Relaxed point defects in SrP3 (C2/m)

Each is one defect in a periodic cell, named by the atoms that it adds and removes. Nearby atoms may have rearranged, and its site needn't be the most stable one. Unless it was free, the lattice is the bulk crystal's, which may come from another functional.

One Sr vacancy (P48Sr15), relaxed in r2SCAN:
63
Lattice="-2.0612 7.4422 8.3621 -2.0612 -7.4422 8.3621 15.6556 0 -16.7189" pbc="T T T"
P 13.497 -2.008 -12.652
P 13.497 2.008 -12.652
P 10.58 0 -11.192
Sr 13.627 0 -10.372
P 9.104 0 -9.513
P 9.615 -1.871 -8.462
P 9.615 1.871 -8.462
P 11.815 -1.857 -8.219
P 11.815 1.857 -8.219
P 12.303 -3.733 -7.168
P 12.303 3.733 -7.168
Sr 9.665 0 -6.013
P 10.874 -3.686 -5.446
P 10.874 3.686 -5.446
P 5.7 -1.776 -4.413
P 5.7 1.776 -4.413
P 11.503 -1.912 -4.328
P 11.503 1.912 -4.328
P 7.851 -1.765 -3.986
P 7.851 1.765 -3.986
P 8.429 0 -2.84
Sr 9.713 -3.692 -2.283
Sr 3.918 0 -2.342
Sr 9.713 3.692 -2.283
Sr 5.731 -3.736 -2.044
Sr 5.731 3.736 -2.044
Sr 11.468 0 -1.807
P 6.993 0 -1.131
P 7.525 -1.898 -0.124
P 1.813 -1.839 -0.131
P 1.813 1.839 -0.131
P 7.525 1.898 -0.124
P 4.011 -1.875 0.078
P 4.011 1.875 0.078
P 9.708 -1.838 0.171
P 9.708 1.838 0.171
P 4.557 0 1.126
Sr 5.762 -3.707 2.021
Sr 5.762 3.707 2.021
Sr 1.753 -3.559 2.341
Sr 7.817 0 2.3
Sr 1.753 3.559 2.341
P 3.101 0 2.822
P 3.747 -1.747 3.968
P 3.747 1.747 3.968
P 0.007 -1.909 4.338
P 0.007 1.909 4.338
P 5.893 -1.76 4.381
P 5.893 1.76 4.381
P 0.612 -3.656 5.49
P 0.612 3.656 5.49
Sr 1.882 0 5.937
P -0.778 -3.74 7.219
P -0.778 3.74 7.219
P -0.277 -1.881 8.297
P -0.277 1.881 8.297
P 1.931 -1.866 8.431
P 1.931 1.866 8.431
P 2.462 0 9.471
Sr -2.031 0 10.405
P 1.017 0 11.18
P -1.994 -1.984 12.735
P -1.994 1.984 12.735
